Relaxed surfaces of GaSiPSe (R3m)

Miller indices refer to the conventional cell with roughly a = 3.6 Å, c = 23.2 Å. A slab's termination, or an adsorbate's site, needn't be the most stable one. Unless it was free, the lattice is the bulk crystal's, which may come from another functional.

A (0001) slab (2 Ga, 2 P, 2 Se and 2 Si atoms), relaxed in r2SCAN+rVV10 with the first 4 atoms held:
8
Lattice="3.6175 0 0 -1.8088 3.1329 0 0 0 26.4279" pbc="T T F"
Si 1.809 1.044 10.582
P 0 0 11.551
Se 0 2.089 14.877
Ga 0 0 16.09
Se 0 0 6.969
Ga 1.809 1.044 8.184
Si 0 0 18.49
P 0 2.089 19.457

A (11-20) slab (7 Ga, 7 P, 7 Se and 7 Si atoms), relaxed in r2SCAN+rVV10:
28
Lattice="6.2658 0 0 2.0886 7.9067 0 0 0 24.7926" pbc="T T F"
Se 4.285 6.834 6.538
P 2.033 3.619 7.143
Ga 0.381 0.058 7.349
Si 6.602 2.423 7.617
Ga 5.147 7.882 8.54
Si 3.016 2.395 8.736
Se 7.236 6.642 8.657
P 5.084 3.433 8.876
Se 4.135 6.699 10.491
Si 6.2 2.36 10.598
P 2.037 3.267 10.615
Ga 8.268 7.847 10.558
Si 3.072 2.32 12.396
P 5.145 3.315 12.396
Se 7.261 6.618 12.396
Ga 5.153 7.823 12.396
Si 6.2 2.36 14.194
P 2.037 3.267 14.178
Ga 8.268 7.847 14.235
Se 4.135 6.699 14.302
P 5.084 3.433 15.917
Si 3.016 2.395 16.057
Se 7.236 6.642 16.136
Ga 5.147 7.882 16.252
Si 6.602 2.423 17.175
Ga 0.381 0.058 17.443
P 2.033 3.619 17.65
Se 4.285 6.834 18.255

A (1 0 -1 10) slab (7 Ga, 7 P, 7 Se and 7 Si atoms), relaxed in r2SCAN+rVV10 with the first 12 atoms held:
28
Lattice="3.6175 0 0 0 13.0985 0 0 0 27.048" pbc="T T F"
P 0 10.363 10.752
Ga 0 5 10.916
Si 1.809 8.946 10.894
Se 1.809 5.1 12.513
P 1.809 12.861 12.643
Ga 1.809 7.497 12.807
Si 0 11.443 12.785
Se 0 7.598 14.405
P 0 2.26 14.534
Si 1.809 0.843 14.677
Ga 0 9.995 14.698
Se 1.809 10.095 16.296
Ga 0 1.901 6.645
P 0 5.474 7.012
Si 1.809 4.091 7.226
Se 1.809 0.429 7.696
P 1.809 7.914 8.878
Ga 1.809 2.488 9.03
Si 0 6.511 9.027
Se 0 2.525 10.612
Si 0 3.327 16.509
P 1.809 4.717 16.556
Ga 1.809 12.527 16.655
Se 0 12.694 18.299
Ga 0 2.017 18.49
Si 1.809 5.001 18.827
P 0 6.121 19.563
Se 1.809 2.793 19.91

A (10-17) slab (14 Ga, 14 P, 14 Se and 14 Si atoms), relaxed in r2SCAN+rVV10 with the first 26 atoms held:
56
Lattice="7.2351 0 0 -1.8088 10.7682 0 0 0 30.0426" pbc="T T F"
Ga 0 4.259 11.571
Ga 3.618 4.259 11.571
Si 1.809 8.147 12.242
Si 5.426 8.147 12.242
P 0 9.567 12.351
P 3.618 9.567 12.351
Se 1.809 4.077 13.161
Se 5.426 4.077 13.161
Ga 1.809 6.385 13.871
Ga 5.426 6.385 13.871
Si 0 10.274 14.543
Si 3.618 10.274 14.543
P 0 0.926 14.652
P 3.618 0.926 14.652
Se 0 6.204 15.461
Se 3.618 6.204 15.461
Ga 0 8.512 16.172
Ga 3.618 8.512 16.172
Si 0 1.633 16.843
Si 3.618 1.633 16.843
P 1.809 3.053 16.952
P 5.426 3.053 16.952
Se 1.809 8.33 17.762
Se 5.426 8.33 17.762
Ga 1.809 10.639 18.472
Ga 5.426 10.639 18.472
P 3.706 5.195 7.664
P 0.042 5.29 7.829
Se 0.122 10.644 8.04
Si 5.479 3.975 8.206
Se 3.401 10.332 8.506
Si 1.898 4.182 8.584
Ga 5.529 9.58 8.97
Ga 5.448 1.798 9.285
Ga 1.821 1.903 9.284
Si 3.384 5.904 9.845
Si 0.025 6.074 9.964
P 1.772 7.522 10.042
P 5.38 7.423 10.095
Se 0.013 1.886 10.899
Se 3.642 1.89 10.903
Si 1.794 3.739 19.1
Si 5.44 3.739 19.1
P -0.001 5.165 19.092
P 3.618 5.112 19.333
Se 0.015 10.553 20.104
Se 3.603 10.554 20.104
Ga 1.72 2.121 20.864
Ga 5.515 2.12 20.864
Si 0 5.598 21.274
Si 3.617 4.988 21.595
Se 3.618 2.703 22.313
Se 0 2.084 22.496
P 1.75 5.935 22.514
P 5.483 5.934 22.514
Ga -0.002 4.458 24.002
